Relaxed structures: Pbam PbZrO3(001) on Cmcm BaZnOS(010)

1 cell of PbZrO3(001) on 3 of BaZnOS(010), with [100] along [001]; the film is strained by +3.6% and −0.1% in the plane and −0.8% along its normal. The learned potential PET-MAD placed the film on the substrate, for up to three pairs of terminations. DFT then relaxed up to 6 Å on each side of the interface, with the rest of the substrate held and the rest of the film rigid, and the same atoms of each slab alone.

The interface (18 Ba, 90 O, 24 Pb, 18 S, 18 Zn and 24 Zr atoms), relaxed in r2SCAN+rVV10:
192
Lattice="0 6.0943 0 -11.7958 0 0 0 0 56" pbc="T T F"
S -9.831 1.525 6.891
S -5.899 1.525 6.891
S -1.967 1.525 6.891
Zn -7.866 1.521 8.058
Zn -3.934 1.521 8.058
Zn -0.002 1.521 8.058
Ba -9.829 4.568 8.058
Ba -5.896 4.568 8.058
Ba -1.965 4.568 8.058
O -7.867 6.058 9.342
O -3.935 6.058 9.342
O -0.003 6.058 9.342
O -7.868 3.073 9.353
O -3.936 3.073 9.353
O -0.004 3.073 9.353
Zn -7.864 4.57 10.641
Zn -3.932 4.57 10.641
Zn 0 4.57 10.641
Ba -9.826 1.526 10.697
Ba -5.894 1.526 10.697
Ba -1.962 1.526 10.697
S -9.83 4.571 11.836
S -5.898 4.571 11.836
S -1.966 4.571 11.836
S -7.864 1.524 13.288
S -3.932 1.524 13.288
S 0 1.524 13.288
Ba -7.864 4.571 14.4
Ba -3.932 4.571 14.4
Ba 0 4.571 14.4
Zn -9.83 1.524 14.508
Zn -5.898 1.524 14.508
Zn -1.966 1.524 14.508
O -9.83 0 15.771
O -5.898 0 15.771
O -1.966 0 15.771
O -9.83 3.047 15.771
O -5.898 3.047 15.771
O -1.966 3.047 15.771
Zn -9.83 4.571 17.035
Zn -5.898 4.571 17.035
Zn -1.966 4.571 17.035
Ba -7.864 1.524 17.143
Ba -3.932 1.524 17.143
Ba 0 1.524 17.143
S -7.864 4.571 18.255
S -3.932 4.571 18.255
S 0 4.571 18.255
S -5.896 1.518 19.7
S -1.98 1.494 19.697
S -9.812 1.557 19.686
Ba -1.968 4.518 20.815
Ba -9.823 4.631 20.794
Ba -5.899 4.562 20.817
Zn -11.792 1.532 20.893
Zn -3.935 1.455 20.936
Zn -7.858 1.585 20.929
O -0.055 0.024 22.136
O -11.7 3.049 22.13
O -7.805 0.101 22.201
O -3.991 2.943 22.197
O -7.889 3.094 22.224
O -3.936 6.044 22.238
Zn -3.951 4.449 23.425
Zn -11.779 4.584 23.351
Zn -7.857 4.679 23.421
Ba -1.949 1.344 23.64
Ba -5.886 1.495 23.619
Ba -9.832 1.72 23.604
S -1.925 4.391 24.5
S -9.863 4.773 24.545
S -5.912 4.533 24.641
O -2.917 1.445 26.239
O -11.758 1.507 26.295
O -8.831 1.594 26.336
O -5.879 1.487 26.526
Zr -10.307 0.149 26.805
Zr -4.305 0.057 26.932
Zr -7.301 2.98 26.922
Zr -1.54 3.04 26.862
O -11.784 4.507 27.167
O -3.03 4.465 27.245
O -8.729 4.601 27.265
O -5.849 4.582 27.499
Pb -10.351 3.357 28.571
Pb -7.288 5.878 28.696
O -10.305 0.237 28.779
O -4.204 0.458 28.813
O -1.506 2.576 28.778
O -7.445 2.688 28.822
Pb -4.426 3.249 28.89
Pb -1.285 6.044 28.992
O -11.691 4.443 30.503
O -5.909 4.663 30.541
O -2.885 4.579 30.691
O -0.141 1.29 30.838
Zr -1.409 3.044 30.833
Zr -4.418 0.019 30.85
Zr -10.243 0.115 30.888
O -5.772 1.635 30.877
Zr -7.344 2.915 30.893
O -8.839 1.538 31.165
O -2.908 1.526 31.202
O -8.806 4.572 31.204
O -4.721 0.169 32.889
Pb -1.434 0.387 32.893
Pb -4.366 2.663 32.888
O -1.094 2.88 32.889
O -6.974 3.243 32.889
Pb -10.286 3.445 32.893
Pb -7.315 5.702 32.887
O -10.638 5.904 32.889
O -2.91 1.529 34.576
O -8.803 4.575 34.575
O -8.807 1.529 34.749
O -2.902 4.574 34.77
Zr -10.248 0.089 34.917
Zr -7.357 2.963 34.918
Zr -1.453 3.13 34.919
Zr -4.354 6.014 34.919
O -0.076 1.339 35.14
O -5.745 1.703 35.148
O -11.639 4.392 35.153
O -5.965 4.75 35.154
O -4.073 0.321 36.954
Pb -1.354 0.34 36.957
Pb -4.447 2.703 36.952
O -1.737 2.726 36.953
Pb -10.373 3.406 36.957
O -7.642 3.354 36.954
Pb -7.225 5.744 36.952
O -9.972 5.796 36.954
O -0.073 1.343 38.765
O -5.742 1.706 38.761
O -11.641 4.395 38.753
O -5.969 4.755 38.754
Zr -10.248 0.089 38.991
Zr -7.357 2.963 38.99
Zr -1.453 3.13 38.989
Zr -4.355 6.015 38.99
O -2.905 4.572 39.136
O -8.803 1.525 39.156
O -2.908 1.526 39.332
O -8.806 4.572 39.333
O -4.721 0.169 41.018
Pb -1.434 0.387 41.022
Pb -4.366 2.663 41.017
O -1.094 2.88 41.018
O -6.974 3.243 41.018
Pb -10.286 3.445 41.022
Pb -7.315 5.702 41.016
O -10.638 5.904 41.019
O -2.91 1.529 42.705
O -8.803 4.575 42.704
O -8.807 1.529 42.879
O -2.902 4.574 42.9
Zr -10.248 0.089 43.047
Zr -7.357 2.963 43.047
Zr -1.453 3.13 43.048
Zr -4.354 6.014 43.048
O -0.076 1.339 43.269
O -5.745 1.703 43.277
O -11.639 4.392 43.282
O -5.965 4.75 43.283
O -4.167 0.323 45.091
Pb -1.315 0.355 45.071
Pb -4.498 2.69 45.069
O -1.639 2.725 45.091
Pb -10.391 3.414 45.073
O -7.545 3.363 45.089
Pb -7.21 5.734 45.071
O -10.068 5.785 45.09
O -0.16 1.17 46.97
O -5.654 1.875 46.969
O -11.548 4.217 46.971
O -6.053 4.921 46.963
Zr -10.191 0.062 47.164
Zr -7.416 2.993 47.164
Zr -1.519 3.103 47.163
Zr -4.292 6.037 47.163
O -8.809 1.531 47.303
O -2.904 4.57 47.295
O -2.909 1.526 47.42
O -8.801 4.576 47.414
O -4.87 0.26 49.108
Pb -1.165 0.519 49.093
Pb -4.643 2.529 49.09
O -0.938 2.787 49.107
O -6.837 3.312 49.107
Pb -10.543 3.568 49.088
Pb -7.063 5.578 49.093
O -10.767 5.835 49.108

The strained slab of Pbam PbZrO3(001) alone (72 O, 24 Pb and 24 Zr atoms), relaxed in r2SCAN+rVV10:
120
Lattice="0 6.0943 0 -11.7958 0 0 0 0 35.84" pbc="T T F"
O -2.882 1.539 6.564
O -2.908 4.6 6.797
O -5.918 1.443 6.924
O -8.846 1.515 6.923
O -8.775 4.554 6.907
Zr -4.207 0.081 7.013
Zr -7.211 3.043 7.021
Zr -1.636 3.083 7.017
O -11.688 4.404 6.952
O -5.879 4.638 7.035
Zr -10.335 6.042 7.027
O -11.765 1.463 7.135
Pb -10.289 3.019 8.347
Pb -7.284 6.061 8.356
O -4.106 0.25 8.941
O -7.368 3.033 8.939
O -10.201 5.982 8.942
O -1.727 2.796 8.955
Pb -1.268 0.321 9.061
Pb -4.53 3.093 9.33
O -0.078 1.382 10.803
O -5.868 4.641 10.754
O -5.702 1.73 10.878
O -11.728 4.523 10.86
Zr -10.246 0.051 11.021
Zr -7.412 2.982 11.032
Zr -1.381 3.168 11.018
O -2.977 4.514 11.026
Zr -4.41 6.061 11.008
O -8.804 1.515 11.214
O -2.907 1.526 11.353
O -8.804 4.572 11.355
O -4.72 0.168 13.04
Pb -1.433 0.386 13.044
Pb -4.365 2.662 13.039
O -1.093 2.879 13.04
O -6.973 3.243 13.04
Pb -10.284 3.445 13.044
Pb -7.313 5.701 13.038
O -10.637 5.903 13.04
O -2.909 1.528 14.727
O -8.802 4.575 14.726
O -8.806 1.528 14.901
O -2.901 4.574 14.922
Zr -10.247 0.089 15.069
Zr -7.356 2.963 15.069
Zr -1.451 3.129 15.07
Zr -4.353 6.013 15.07
O -0.074 1.338 15.291
O -5.744 1.702 15.299
O -11.637 4.392 15.304
O -5.964 4.75 15.305
O -4.072 0.32 17.105
Pb -1.353 0.339 17.108
Pb -4.446 2.703 17.103
O -1.736 2.726 17.104
Pb -10.371 3.406 17.108
O -7.641 3.353 17.105
Pb -7.224 5.743 17.103
O -9.971 5.795 17.105
O -0.071 1.342 18.916
O -5.741 1.705 18.912
O -11.64 4.394 18.904
O -5.968 4.754 18.905
Zr -10.247 0.088 19.142
Zr -7.356 2.962 19.141
Zr -1.452 3.129 19.14
Zr -4.354 6.015 19.141
O -8.802 1.524 19.307
O -2.904 4.571 19.288
O -2.907 1.526 19.483
O -8.804 4.572 19.484
O -4.72 0.168 21.169
Pb -1.433 0.386 21.173
Pb -4.365 2.662 21.168
O -1.093 2.879 21.169
O -6.973 3.243 21.169
Pb -10.284 3.445 21.173
Pb -7.313 5.701 21.167
O -10.637 5.903 21.17
O -2.909 1.528 22.856
O -8.802 4.575 22.855
O -8.806 1.528 23.03
O -2.901 4.574 23.051
Zr -10.247 0.089 23.198
Zr -7.356 2.963 23.198
Zr -1.451 3.129 23.199
Zr -4.353 6.013 23.199
O -0.074 1.338 23.42
O -5.744 1.702 23.428
O -11.637 4.392 23.433
O -5.964 4.75 23.435
O -4.166 0.322 25.242
Pb -1.313 0.354 25.222
Pb -4.497 2.689 25.22
O -1.638 2.724 25.242
Pb -10.39 3.413 25.224
O -7.543 3.362 25.24
Pb -7.208 5.734 25.222
O -10.067 5.785 25.241
O -0.159 1.169 27.121
O -5.653 1.875 27.12
O -11.546 4.216 27.122
O -6.052 4.92 27.114
Zr -10.19 0.061 27.316
Zr -7.415 2.992 27.315
Zr -1.518 3.102 27.314
Zr -4.291 6.036 27.314
O -2.903 4.569 27.446
O -8.807 1.531 27.454
O -2.907 1.525 27.572
O -8.8 4.575 27.565
Pb -1.164 0.518 29.244
Pb -4.642 2.528 29.241
Pb -10.541 3.567 29.239
Pb -7.061 5.577 29.244
O -4.869 0.259 29.259
O -0.937 2.786 29.258
O -6.835 3.311 29.258
O -10.766 5.834 29.259

The interface (18 Ba, 90 O, 24 Pb, 18 S, 18 Zn and 24 Zr atoms), relaxed in r2SCAN+rVV10:
192
Lattice="0 6.0943 0 -11.7958 0 0 0 0 56" pbc="T T F"
S -9.831 1.525 6.851
S -5.899 1.525 6.851
S -1.967 1.525 6.851
Zn -7.866 1.521 8.019
Zn -3.934 1.521 8.019
Zn -0.002 1.521 8.019
Ba -9.829 4.568 8.019
Ba -5.896 4.568 8.019
Ba -1.965 4.568 8.019
O -7.868 3.073 9.313
O -3.936 3.073 9.313
O -0.004 3.073 9.313
O -7.867 6.058 9.302
O -3.935 6.058 9.302
O -0.003 6.058 9.302
Zn -7.864 4.57 10.601
Zn -3.932 4.57 10.601
Zn 0 4.57 10.601
Ba -9.826 1.526 10.657
Ba -5.894 1.526 10.657
Ba -1.962 1.526 10.657
S -9.83 4.571 11.796
S -5.898 4.571 11.796
S -1.966 4.571 11.796
S -7.864 1.524 13.249
S -3.932 1.524 13.249
S 0 1.524 13.249
Ba -7.864 4.571 14.36
Ba -3.932 4.571 14.36
Ba 0 4.571 14.36
Zn -9.83 1.524 14.468
Zn -5.898 1.524 14.468
Zn -1.966 1.524 14.468
O -9.83 0 15.732
O -5.898 0 15.732
O -1.966 0 15.732
O -9.83 3.047 15.732
O -5.898 3.047 15.732
O -1.966 3.047 15.732
Zn -9.83 4.571 16.996
Zn -5.898 4.571 16.996
Zn -1.966 4.571 16.996
Ba -7.864 1.524 17.103
Ba -3.932 1.524 17.103
Ba 0 1.524 17.103
S -7.864 4.571 18.215
S -3.932 4.571 18.215
S 0 4.571 18.215
S -5.896 1.495 19.647
S -9.841 1.545 19.664
S -1.954 1.539 19.666
Ba -5.896 4.519 20.769
Ba -9.836 4.615 20.762
Ba -1.956 4.606 20.754
Zn -7.852 1.512 20.878
Zn -3.946 1.505 20.881
Zn -11.791 1.611 20.901
O -7.981 3.047 22.075
O -3.811 3.048 22.065
O -7.806 0.026 22.165
O -3.97 0.028 22.188
O -0.013 0.142 22.196
O 0.001 3.127 22.213
Zn -7.883 4.531 23.328
Zn -3.904 4.515 23.331
Zn -0.001 4.718 23.407
Ba -1.979 1.612 23.533
Ba -9.806 1.652 23.57
Ba -5.915 1.256 23.698
S -5.896 4.308 24.423
S -9.788 4.712 24.552
S -2.006 4.672 24.582
O -7.478 1.409 26.129
O -4.547 1.351 26.332
O -10.408 1.502 26.392
O -1.614 1.494 26.37
Zr -3.063 0.024 26.801
Zr -8.876 0.062 26.784
Zr -6.072 3.069 26.815
Zr -0.109 2.886 26.922
O -7.576 4.424 27.054
O -4.465 4.387 27.141
O -10.502 4.488 27.358
O -1.542 4.469 27.426
Pb -3.095 3.191 28.615
O -8.803 0.248 28.743
O -6.124 2.568 28.744
Pb -9.007 3.294 28.727
O -3.093 0.259 28.754
O -0.138 2.5 28.799
Pb -0.067 5.767 28.754
Pb -5.845 0.134 28.948
O -10.426 4.479 30.433
O -4.489 4.449 30.547
O -4.686 1.289 30.703
Zr -8.986 0.04 30.813
Zr -0.061 2.876 30.835
Zr -5.964 3.011 30.817
Zr -3.046 6.039 30.822
O -7.539 4.372 30.872
O -1.496 4.615 30.858
O -10.431 1.438 30.963
O -7.419 1.325 31.108
O -1.666 1.572 31.139
O -3.355 0.246 32.855
Pb -6.085 0.298 32.858
Pb -2.938 2.635 32.853
O -5.685 2.688 32.855
O -11.582 3.307 32.855
Pb -8.863 3.326 32.859
O -9.246 5.712 32.855
Pb -0.16 5.689 32.853
O -7.354 1.286 34.654
O -1.682 1.647 34.655
O -7.581 4.329 34.666
O -1.455 4.692 34.663
Zr -8.962 0.022 34.89
Zr -0.068 2.907 34.891
Zr -5.961 3.075 34.893
Zr -3.07 5.949 34.892
O -10.414 1.464 35.038
O -4.516 4.511 35.057
O -4.518 1.464 35.235
O -10.417 4.513 35.233
O -2.687 0.135 36.92
Pb -5.998 0.337 36.924
Pb -3.027 2.593 36.917
O -6.351 2.796 36.92
O -0.434 3.155 36.92
Pb -8.942 3.373 36.923
Pb -0.079 5.649 36.919
O -8.603 5.866 36.92
O -4.516 1.467 38.605
O -10.419 4.515 38.607
O -10.411 1.466 38.801
O -4.519 4.515 38.78
Zr -8.961 0.022 38.949
Zr -0.067 2.906 38.949
Zr -5.961 3.075 38.948
Zr -3.07 5.949 38.949
O -7.351 1.284 39.183
O -1.678 1.642 39.185
O -7.584 4.325 39.17
O -1.458 4.689 39.179
O -3.355 0.246 40.984
Pb -6.085 0.298 40.987
Pb -2.938 2.635 40.983
O -5.685 2.688 40.984
O -11.582 3.307 40.984
Pb -8.863 3.326 40.988
O -9.246 5.712 40.984
Pb -0.16 5.689 40.983
O -7.354 1.286 42.784
O -1.682 1.647 42.785
O -7.581 4.329 42.795
O -1.455 4.692 42.792
Zr -8.962 0.022 43.019
Zr -0.068 2.907 43.02
Zr -5.961 3.075 43.022
Zr -3.07 5.949 43.021
O -10.414 1.464 43.167
O -4.516 4.511 43.187
O -4.518 1.464 43.364
O -10.417 4.513 43.362
Pb -5.979 0.344 45.042
Pb -3.052 2.586 45.026
Pb -8.945 3.393 45.037
Pb -0.081 5.636 45.024
O -2.7 0.114 45.053
O -6.34 2.816 45.053
O -0.432 3.151 45.052
O -8.596 5.866 45.052
O -4.507 1.479 46.599
O -10.427 4.527 46.603
O -10.402 1.474 47.033
O -4.534 4.526 47.027
Zr -8.953 0.006 47.101
Zr -0.08 2.926 47.102
Zr -5.979 3.052 47.102
Zr -3.056 5.972 47.101
O -7.253 1.163 47.357
O -1.754 1.74 47.366
O -7.679 4.208 47.352
O -1.383 4.785 47.362
O -3.576 0.38 49.042
O -5.467 2.552 49.043
O -11.353 3.43 49.042
O -9.457 5.597 49.042
Pb -5.9 0.366 49.15
Pb -3.137 2.563 49.135
Pb -9.03 3.412 49.146
Pb -11.788 5.617 49.126

The strained slab of Pbam PbZrO3(001) alone (72 O, 24 Pb and 24 Zr atoms), relaxed in r2SCAN+rVV10:
120
Lattice="0 6.0943 0 -11.7958 0 0 0 0 35.84" pbc="T T F"
O -7.434 1.418 6.591
O -7.488 4.465 6.593
O -10.47 1.294 6.809
O -1.598 1.424 6.809
O -4.452 4.343 6.815
O -1.527 4.472 6.813
Zr -11.761 2.902 6.919
Zr -6.164 2.992 6.911
O -10.427 4.485 6.947
Zr -8.757 6.04 6.909
Zr -3.158 5.952 6.921
O -4.497 1.438 6.951
Pb -3.025 2.889 8.207
Pb -0.099 5.935 8.206
O -0.155 2.905 8.839
O -2.969 5.961 8.841
O -6.251 2.862 8.861
O -8.678 5.909 8.86
Pb -5.906 0.275 9.154
Pb -9.003 3.32 9.154
O -4.521 1.479 10.628
O -10.405 4.523 10.628
O -10.303 1.608 10.849
O -4.622 4.662 10.831
Zr -9.054 0.049 10.924
Zr -0.131 2.976 10.911
Zr -5.865 3.102 10.926
Zr -2.994 6.019 10.917
O -7.303 1.185 11.046
O -7.627 4.228 11.041
O -1.603 1.554 11.198
O -1.52 4.602 11.19
O -3.353 0.248 12.95
Pb -2.936 2.638 12.948
O -5.682 2.69 12.95
O -11.579 3.309 12.95
O -9.243 5.715 12.95
Pb -0.157 5.692 12.948
Pb -6.083 0.3 12.953
Pb -8.86 3.328 12.953
O -7.351 1.289 14.749
O -1.679 1.649 14.75
O -7.579 4.331 14.761
O -1.452 4.694 14.758
Zr -8.959 0.024 14.985
Zr -0.065 2.909 14.986
Zr -5.958 3.077 14.987
Zr -3.067 5.952 14.987
O -10.411 1.466 15.133
O -4.513 4.513 15.152
O -4.516 1.466 15.329
O -10.414 4.515 15.328
O -2.684 0.138 17.014
Pb -5.996 0.34 17.018
Pb -3.025 2.595 17.012
O -6.348 2.798 17.015
O -0.431 3.157 17.015
Pb -8.94 3.375 17.018
Pb -0.076 5.651 17.013
O -8.6 5.868 17.015
O -4.513 1.47 18.7
O -10.416 4.517 18.702
O -10.408 1.468 18.896
O -4.517 4.518 18.875
Zr -8.959 0.024 19.044
Zr -0.065 2.908 19.044
Zr -5.958 3.078 19.043
Zr -3.067 5.952 19.043
O -7.349 1.286 19.278
O -1.675 1.644 19.28
O -7.582 4.327 19.265
O -1.455 4.691 19.273
O -3.353 0.248 21.079
Pb -6.083 0.3 21.082
Pb -2.936 2.638 21.078
O -5.682 2.69 21.079
O -11.579 3.309 21.079
Pb -8.86 3.328 21.083
O -9.243 5.715 21.079
Pb -0.157 5.692 21.077
O -7.351 1.289 22.878
O -1.679 1.649 22.879
O -7.579 4.331 22.89
O -1.452 4.694 22.887
Zr -8.959 0.024 23.114
Zr -0.065 2.909 23.115
Zr -5.958 3.077 23.117
Zr -3.067 5.952 23.116
O -10.411 1.466 23.262
O -4.513 4.513 23.281
O -4.516 1.466 23.459
O -10.414 4.515 23.457
O -2.697 0.116 25.148
Pb -5.976 0.346 25.137
Pb -3.049 2.588 25.121
O -6.338 2.818 25.148
O -0.43 3.154 25.147
Pb -8.942 3.395 25.132
Pb -0.078 5.638 25.119
O -8.594 5.869 25.147
O -4.504 1.481 26.694
O -10.424 4.529 26.698
O -10.4 1.477 27.128
O -4.531 4.529 27.122
Zr -8.95 0.009 27.196
Zr -0.077 2.929 27.197
Zr -5.976 3.054 27.197
Zr -3.053 5.974 27.196
O -7.676 4.211 27.446
O -7.251 1.165 27.452
O -1.752 1.742 27.461
O -1.38 4.788 27.457
O -3.573 0.382 29.136
O -5.465 2.554 29.138
O -11.351 3.432 29.136
O -9.454 5.6 29.137
Pb -5.897 0.368 29.245
Pb -3.134 2.565 29.23
Pb -9.027 3.415 29.241
Pb -11.786 5.619 29.221

The interface (18 Ba, 90 O, 24 Pb, 18 S, 18 Zn and 24 Zr atoms), relaxed in r2SCAN+rVV10:
192
Lattice="0 6.0943 0 -11.7958 0 0 0 0 56" pbc="T T F"
S -9.831 1.525 6.503
S -5.899 1.525 6.503
S -1.967 1.525 6.503
Zn -7.866 1.521 7.67
Zn -3.934 1.521 7.67
Zn -0.002 1.521 7.67
Ba -9.829 4.568 7.67
Ba -5.896 4.568 7.67
Ba -1.965 4.568 7.67
O -7.868 3.073 8.964
O -3.936 3.073 8.964
O -0.004 3.073 8.964
O -7.867 6.058 8.954
O -3.935 6.058 8.954
O -0.003 6.058 8.954
Ba -9.826 1.526 10.309
Ba -5.894 1.526 10.309
Ba -1.962 1.526 10.309
Zn -7.864 4.57 10.252
Zn -3.932 4.57 10.252
Zn 0 4.57 10.252
S -9.83 4.571 11.448
S -5.898 4.571 11.448
S -1.966 4.571 11.448
S -7.864 1.524 12.9
S -3.932 1.524 12.9
S 0 1.524 12.9
Ba -7.864 4.571 14.012
Ba -3.932 4.571 14.012
Ba 0 4.571 14.012
Zn -9.83 1.524 14.12
Zn -5.898 1.524 14.12
Zn -1.966 1.524 14.12
O -9.83 0 15.383
O -5.898 0 15.383
O -1.966 0 15.383
O -9.83 3.047 15.383
O -5.898 3.047 15.383
O -1.966 3.047 15.383
Zn -9.83 4.571 16.647
Zn -5.898 4.571 16.647
Zn -1.966 4.571 16.647
Ba -7.864 1.524 16.755
Ba -3.932 1.524 16.755
Ba 0 1.524 16.755
S -7.864 4.571 17.867
S -3.932 4.571 17.867
S 0 4.571 17.867
S -9.821 1.512 19.294
S -5.899 1.523 19.288
S -1.966 1.528 19.317
Ba -9.82 4.55 20.443
Ba -5.905 4.573 20.44
Zn -11.779 1.516 20.506
Zn -7.857 1.506 20.507
Zn -3.947 1.537 20.509
Ba -1.962 4.581 20.462
O -11.758 0.032 21.802
O -7.867 0.021 21.808
O -3.954 0.058 21.805
O -7.834 2.991 21.795
O -3.947 3.022 21.81
O -0.005 3 21.798
Ba -1.965 1.561 23.119
Zn -7.87 4.539 23.065
Zn -11.737 4.56 23.053
Zn -3.977 4.599 23.054
Ba -9.808 1.466 23.155
Ba -5.912 1.545 23.161
S -1.961 4.604 24.119
S -9.811 4.488 24.235
S -5.911 4.599 24.238
Pb -4.496 3.096 26.849
O -7.905 2.111 26.944
O -10.048 0.023 27.028
Pb -1.737 5.233 27.032
O -4.075 5.275 27.025
Pb -7.74 5.868 27.033
O -2.182 3.02 27.064
Pb -10.277 2.254 27.243
O -5.753 3.772 28.69
O -6.353 0.713 28.819
O -0.167 1.143 28.785
O -0.198 4.195 28.769
Zr -7.486 2.651 28.886
O -8.802 4.313 28.893
Zr -10.517 5.568 28.948
Zr -1.657 2.498 28.986
Zr -4.571 5.741 28.964
O -3.261 1.192 29.113
O -9.205 1.358 29.251
O -3.042 4.25 29.444
O -7.215 2.426 30.976
O -1.32 2.793 31.025
Pb -4.562 3.004 30.99
O -4.998 5.453 31.015
O -10.719 5.839 31
Pb -7.46 6.053 31.025
Pb -10.462 2.207 31.09
Pb -1.627 5.239 31.061
O -9.006 1.083 32.696
O -3.103 4.13 32.695
O -3.106 1.083 32.869
O -8.998 4.129 32.89
Zr -1.657 2.518 33.038
Zr -7.548 2.684 33.038
Zr -10.45 5.569 33.038
Zr -4.548 5.738 33.037
O -6.171 0.893 33.259
O -0.045 1.257 33.268
O -5.938 3.947 33.272
O -0.265 4.305 33.274
Pb -10.543 2.258 35.072
O -7.832 2.281 35.073
O -1.942 2.908 35.074
Pb -4.672 2.961 35.077
Pb -1.525 5.298 35.072
O -4.271 5.351 35.074
O -10.169 5.969 35.074
Pb -7.449 5.988 35.077
O -6.168 0.897 36.885
O -0.042 1.26 36.881
O -5.941 3.949 36.873
O -0.269 4.309 36.874
Zr -1.656 2.518 37.11
Zr -7.549 2.684 37.108
Zr -10.451 5.57 37.11
Zr -4.548 5.738 37.111
O -3.103 1.079 37.276
O -9.001 4.126 37.256
O -9.003 1.081 37.451
O -3.105 4.127 37.453
Pb -10.461 2.217 39.137
O -7.19 2.434 39.138
O -1.274 2.798 39.138
Pb -4.585 3 39.142
Pb -1.614 5.256 39.136
O -4.938 5.458 39.138
O -10.817 5.817 39.138
Pb -7.529 6.036 39.142
O -9.006 1.083 40.825
O -3.103 4.13 40.824
O -3.106 1.083 40.999
O -8.998 4.129 41.02
Zr -1.657 2.518 41.167
Zr -7.548 2.684 41.168
Zr -10.45 5.569 41.168
Zr -4.548 5.738 41.167
O -6.171 0.893 41.389
O -0.045 1.257 41.397
O -5.938 3.947 41.402
O -0.265 4.305 41.403
Pb -10.543 2.258 43.201
O -7.832 2.281 43.202
O -1.942 2.908 43.203
Pb -4.672 2.961 43.206
Pb -1.525 5.298 43.201
O -4.271 5.351 43.203
O -10.169 5.969 43.203
Pb -7.449 5.988 43.206
O -6.168 0.897 45.014
O -0.042 1.26 45.01
O -5.941 3.949 45.002
O -0.269 4.309 45.003
Zr -1.643 2.516 45.225
Zr -7.539 2.684 45.23
Zr -10.46 5.571 45.231
Zr -4.57 5.736 45.227
O -3.1 1.074 45.346
O -9.007 4.12 45.317
O -9.005 1.081 45.676
O -3.102 4.125 45.678
O -7.287 2.624 47.297
O -1.368 2.606 47.295
O -10.73 5.63 47.297
O -4.821 5.652 47.298
Pb -10.319 2.296 47.432
Pb -1.785 5.333 47.409
Pb -4.426 2.916 47.46
Pb -7.669 5.966 47.476
O -9.006 1.087 48.967
O -3.096 4.133 48.962
Zr -1.51 2.459 49.22
Zr -7.42 2.76 49.223
Zr -10.598 5.503 49.224
Zr -4.68 5.801 49.221
O -3.111 1.095 49.276
O -8.993 4.139 49.279
O -6.147 1.067 49.449
O -0.07 1.078 49.474
O -5.959 4.12 49.47
O -0.233 4.121 49.489

The strained slab of Pbam PbZrO3(001) alone (72 O, 24 Pb and 24 Zr atoms), relaxed in r2SCAN+rVV10:
120
Lattice="0 6.0943 0 -11.7958 0 0 0 0 35.84" pbc="T T F"
Pb -10.351 2.192 6.689
O -8.027 2.155 6.744
Pb -4.462 3.004 6.672
O -2.143 3.039 6.747
O -4.056 5.202 6.746
Pb -1.733 5.234 6.681
Pb -7.628 6.05 6.673
O -9.946 6.089 6.747
O -6.262 0.763 8.448
O -11.745 1.361 8.441
O -5.827 3.811 8.444
O -0.345 4.41 8.437
O -3.107 1.083 8.734
Zr -1.633 2.535 8.679
Zr -7.532 2.659 8.677
O -8.983 4.13 8.727
Zr -10.456 5.584 8.678
Zr -4.558 5.706 8.678
O -9.003 1.089 9.149
O -3.087 4.132 9.151
O -7.177 2.416 10.728
O -1.28 2.783 10.728
Pb -4.566 3.008 10.75
O -4.917 5.459 10.727
O -10.803 5.824 10.729
Pb -10.461 2.187 10.76
Pb -1.626 5.234 10.757
Pb -7.517 6.055 10.752
O -8.998 1.077 12.418
O -3.095 4.123 12.417
O -3.098 1.077 12.592
O -8.989 4.122 12.613
Zr -1.648 2.511 12.76
Zr -7.54 2.678 12.761
Zr -10.442 5.562 12.761
Zr -4.539 5.732 12.76
O -6.163 0.887 12.982
O -0.036 1.25 12.99
O -5.93 3.94 12.995
O -0.256 4.298 12.996
Pb -10.534 2.251 14.794
O -7.824 2.274 14.795
O -1.934 2.902 14.796
Pb -4.664 2.954 14.799
O -4.263 5.344 14.796
Pb -1.517 5.292 14.794
O -10.16 5.963 14.796
Pb -7.441 5.982 14.799
O -6.16 0.89 16.607
O -0.033 1.254 16.603
O -5.932 3.943 16.595
O -0.261 4.303 16.596
Zr -1.648 2.511 16.832
Zr -7.54 2.678 16.831
Zr -10.442 5.563 16.832
Zr -4.539 5.731 16.833
O -3.094 1.073 16.998
O -8.992 4.12 16.979
O -8.995 1.074 17.174
O -3.097 4.12 17.175
Pb -10.453 2.21 18.859
O -7.181 2.428 18.86
O -1.265 2.791 18.86
Pb -4.577 2.993 18.864
Pb -1.606 5.249 18.858
O -4.929 5.452 18.861
O -10.808 5.811 18.86
Pb -7.521 6.029 18.864
O -8.998 1.077 20.547
O -3.095 4.123 20.546
O -3.098 1.077 20.721
O -8.989 4.122 20.742
Zr -1.648 2.511 20.889
Zr -7.54 2.678 20.89
Zr -10.442 5.562 20.89
Zr -4.539 5.732 20.889
O -6.163 0.887 21.111
O -0.036 1.25 21.119
O -5.93 3.94 21.124
O -0.256 4.298 21.126
Pb -10.534 2.251 22.923
O -7.824 2.274 22.925
O -1.934 2.902 22.925
Pb -4.664 2.954 22.928
O -4.263 5.344 22.925
Pb -1.517 5.292 22.923
O -10.16 5.963 22.925
Pb -7.441 5.982 22.928
O -6.16 0.89 24.736
O -0.033 1.254 24.733
O -5.932 3.943 24.724
O -0.261 4.303 24.725
Zr -1.634 2.509 24.948
Zr -4.561 5.729 24.95
Zr -7.53 2.677 24.952
O -8.998 4.113 25.039
Zr -10.452 5.564 24.954
O -3.092 1.068 25.068
O -8.997 1.075 25.399
O -3.094 4.119 25.401
O -7.278 2.617 27.02
O -1.359 2.6 27.017
O -10.722 5.624 27.019
O -4.813 5.645 27.02
Pb -1.776 5.326 27.132
Pb -10.311 2.29 27.155
Pb -4.417 2.909 27.182
Pb -7.661 5.959 27.198
O -8.998 1.081 28.689
O -3.088 4.126 28.685
Zr -1.502 2.453 28.942
Zr -7.411 2.753 28.945
Zr -10.589 5.497 28.947
Zr -4.672 5.794 28.943
O -3.103 1.088 28.998
O -8.984 4.132 29.002
O -6.139 1.061 29.172
O -0.062 1.071 29.196
O -5.95 4.113 29.193
O -0.225 4.115 29.211
